Relaxed structures: Fm-3m NbN(100) on Fm-3m NaCl(100)

8 cells of NbN(100) on 5 of NaCl(100), with [010] along [01-3]; the film is strained by −0.4% and −0.4% in the plane and +0.4% along its normal. The learned potential PET-MAD placed the film on the substrate, for up to three pairs of terminations. DFT then relaxed up to 6 Å on each side of the interface, with the rest of the substrate held and the rest of the film rigid, and the same atoms of each slab alone.

The interface (35 Cl, 48 N, 35 Na and 48 Nb atoms), relaxed in r2SCAN+rVV10:
166
Lattice="3.9255 7.8509 0 -7.8509 3.9255 0 0 0 44.8" pbc="T T F"
Cl -1.96 1.96 6.947
Cl -5.885 5.886 6.947
Cl -1.96 5.886 6.947
Cl 1.966 5.886 6.947
Cl -1.96 9.811 6.947
Na -7.848 3.925 7.053
Na -3.922 3.925 7.053
Na 0.003 3.924 7.053
Na -3.922 7.85 7.053
Na 0.003 7.85 7.053
Na -1.952 1.968 9.761
Cl -7.848 3.925 9.792
Cl -3.923 3.925 9.792
Cl 0.002 3.925 9.792
Na -5.877 5.893 9.761
Na -1.952 5.893 9.761
Na 1.974 5.893 9.761
Cl -3.923 7.85 9.792
Cl 0.003 7.85 9.792
Na -1.952 9.819 9.761
Na 0 0 12.559
Cl -1.963 1.963 12.559
Na -3.926 3.925 12.559
Na 0 3.925 12.559
Cl -5.888 5.888 12.559
Cl -1.963 5.888 12.559
Cl 1.963 5.888 12.559
Na -3.925 7.851 12.559
Na 0 7.851 12.559
Cl -1.963 9.814 12.559
Cl 0 0 15.335
Na -1.963 1.963 15.335
Cl -3.926 3.925 15.335
Cl 0 3.925 15.335
Na -5.888 5.888 15.335
Na -1.963 5.888 15.335
Na 1.963 5.888 15.335
Cl -3.925 7.851 15.335
Cl 0 7.851 15.335
Na -1.963 9.814 15.335
Na 0 0 18.111
Cl -1.963 1.963 18.111
Na -3.926 3.925 18.111
Na 0 3.925 18.111
Cl -5.888 5.888 18.111
Cl -1.963 5.888 18.111
Cl 1.963 5.888 18.111
Na -3.925 7.851 18.111
Na 0 7.851 18.111
Cl -1.963 9.814 18.111
Na -5.898 5.891 20.831
Na -1.981 1.957 20.922
Cl -3.934 3.912 20.865
Cl -0.003 3.932 20.919
Na -1.962 5.872 20.926
Na 1.953 5.893 20.943
Cl -3.931 7.846 20.896
Cl -0.014 7.832 20.938
Cl 3.903 7.847 20.881
Na -1.98 9.795 20.891
Cl -5.858 5.915 23.509
Na -0.055 0.104 23.623
Na -3.99 3.841 23.588
Cl -2.06 1.957 23.73
Na 0.105 3.966 23.74
Na -3.89 7.776 23.679
Cl -2.081 9.751 23.651
Cl -1.899 5.753 23.779
Na -0.086 7.815 23.798
Cl 1.973 6.013 23.871
N -0.228 7.519 26.428
N 0.711 4.537 26.508
N -1.153 0.59 26.646
N -5.055 2.629 26.602
N -6.122 5.501 26.59
N -3.204 6.586 26.59
N -2.188 3.588 26.679
N -4.13 9.456 26.718
Nb -1.284 5.579 26.827
Nb 1.677 6.488 26.802
Nb -3.111 1.582 26.871
Nb -0.164 2.593 26.915
Nb -7.023 3.542 26.944
Nb -4.158 4.612 26.944
Nb -5.201 7.452 26.926
Nb -2.121 8.555 26.868
Nb 0.804 4.491 28.837
Nb -0.091 7.538 28.766
N -3.228 1.754 28.945
Nb -2.21 3.714 28.935
N -1.067 5.594 28.918
Nb -6.127 5.656 28.904
Nb -3.12 6.409 28.882
N 1.813 6.417 28.913
N -2.126 8.344 28.923
Nb 2.584 8.459 28.916
Nb -1.323 10.41 28.891
N -0.328 2.577 28.958
N -7.148 3.732 28.971
N -4.269 4.505 28.985
N -4.987 7.562 28.974
Nb -4.002 9.516 28.971
N -0.352 7.468 31.028
N -1.026 0.691 31.109
N -4.965 2.634 31.095
Nb -0.039 2.663 31.141
N -2.106 3.425 31.121
Nb -3.963 4.614 31.144
N 0.709 4.731 31.058
N -6.037 5.388 31.094
Nb -1.339 5.511 31.133
N -3.227 6.676 31.085
Nb 1.696 6.686 31.132
Nb -5.303 7.462 31.145
Nb -2.222 8.611 31.113
Nb 0.828 9.31 31.13
N -4.3 9.418 31.144
Nb -3.101 11.281 31.128
Nb -1.193 0.635 33.289
N -3.156 1.616 33.289
Nb -5.119 2.598 33.289
N -0.212 2.598 33.289
N -7.081 3.579 33.289
Nb -2.174 3.579 33.289
N -4.137 4.56 33.289
Nb 0.77 4.56 33.289
Nb -6.1 5.542 33.289
N -1.193 5.542 33.289
Nb -3.156 6.523 33.289
N 1.751 6.523 33.289
N -5.119 7.504 33.289
Nb -0.212 7.504 33.289
N -2.174 8.486 33.289
Nb -4.137 9.467 33.289
N -1.193 0.633 35.455
N -5.119 2.595 35.455
N -2.175 3.577 35.455
N 0.769 4.558 35.455
N -6.1 5.539 35.455
N -3.156 6.521 35.455
N -0.212 7.502 35.455
N -4.138 9.465 35.455
Nb -3.155 1.614 35.649
Nb -0.211 2.595 35.649
Nb -7.081 3.577 35.649
Nb -4.137 4.558 35.649
Nb -1.192 5.539 35.649
Nb 1.752 6.521 35.649
Nb -5.118 7.502 35.649
Nb -2.174 8.483 35.649
Nb -1.183 0.632 37.572
Nb -5.108 2.595 37.572
Nb -2.164 3.576 37.572
Nb 0.78 4.557 37.572
Nb -6.089 5.539 37.572
Nb -3.145 6.52 37.572
Nb -0.201 7.501 37.572
Nb -4.127 9.464 37.572
N -3.144 1.614 37.849
N -0.2 2.595 37.849
N -7.069 3.576 37.849
N -4.125 4.558 37.849
N -1.181 5.539 37.849
N 1.763 6.521 37.849
N -5.106 7.502 37.849
N -2.162 8.483 37.849

The strained slab of Fm-3m NbN(100) alone (48 N and 48 Nb atoms), relaxed in r2SCAN+rVV10:
96
Lattice="3.9255 7.8509 0 -7.8509 3.9255 0 0 0 25.6" pbc="T T F"
N -0.899 0.895 7.104
N -4.824 2.858 7.105
N -1.871 3.855 7.103
N 1.063 4.821 7.105
N -5.797 5.818 7.103
N -2.862 6.784 7.106
N 0.091 7.781 7.103
N -3.835 9.743 7.103
Nb -2.841 1.908 7.461
Nb 0.076 2.84 7.46
Nb -6.767 3.871 7.461
Nb -3.849 4.803 7.46
Nb -0.879 5.834 7.461
Nb 2.039 6.766 7.46
Nb -4.805 7.797 7.461
Nb -1.887 8.729 7.46
Nb -0.881 0.99 9.421
Nb -4.806 2.952 9.421
Nb -1.905 3.766 9.418
Nb 1.083 4.915 9.421
Nb -5.83 5.728 9.418
Nb -2.843 6.878 9.422
Nb 0.058 7.691 9.418
Nb -3.867 9.654 9.418
N -2.917 1.817 9.544
N 0.13 2.939 9.544
N -6.842 3.78 9.545
N -3.795 4.902 9.544
N -0.953 5.742 9.544
N 2.094 6.864 9.544
N -4.878 7.705 9.545
N -1.832 8.827 9.544
N -0.936 1.045 11.658
N -4.862 3.006 11.659
N -1.832 3.708 11.658
N 1.022 4.972 11.659
N -5.757 5.67 11.658
N -2.904 6.934 11.659
N 0.127 7.635 11.658
N -3.799 9.598 11.658
Nb -3.009 1.829 11.767
Nb 0.243 2.924 11.767
Nb -6.936 3.792 11.767
Nb -3.683 4.885 11.767
Nb -1.053 5.755 11.766
Nb 2.2 6.85 11.768
Nb -4.979 7.718 11.766
Nb -1.725 8.811 11.768
Nb -0.897 0.907 13.894
N -2.86 1.889 13.894
Nb -4.823 2.87 13.894
N 0.084 2.87 13.894
N -6.786 3.851 13.894
Nb -1.879 3.851 13.894
N -3.841 4.833 13.894
Nb 1.065 4.833 13.894
Nb -5.804 5.814 13.894
N -0.897 5.814 13.894
Nb -2.86 6.795 13.894
N 2.047 6.795 13.894
N -4.823 7.777 13.894
Nb 0.084 7.777 13.894
N -1.879 8.758 13.894
Nb -3.841 9.739 13.894
N -0.898 0.905 16.06
N -4.823 2.868 16.06
N -1.879 3.849 16.06
N 1.065 4.83 16.06
N -5.805 5.812 16.06
N -2.861 6.793 16.06
N 0.084 7.775 16.06
N -3.842 9.737 16.06
Nb -2.859 1.886 16.254
Nb 0.085 2.868 16.254
Nb -6.785 3.849 16.254
Nb -3.841 4.83 16.254
Nb -0.897 5.812 16.254
Nb 2.047 6.793 16.254
Nb -4.822 7.775 16.254
Nb -1.878 8.756 16.254
Nb -0.887 0.904 18.177
Nb -4.812 2.867 18.177
Nb -1.868 3.848 18.177
Nb 1.076 4.83 18.177
Nb -5.794 5.811 18.177
Nb -2.849 6.792 18.177
Nb 0.095 7.774 18.177
Nb -3.831 9.736 18.177
N -2.848 1.886 18.454
N 0.096 2.867 18.454
N -6.773 3.849 18.454
N -3.829 4.83 18.454
N -0.885 5.812 18.454
N 2.059 6.793 18.454
N -4.811 7.774 18.454
N -1.867 8.756 18.454
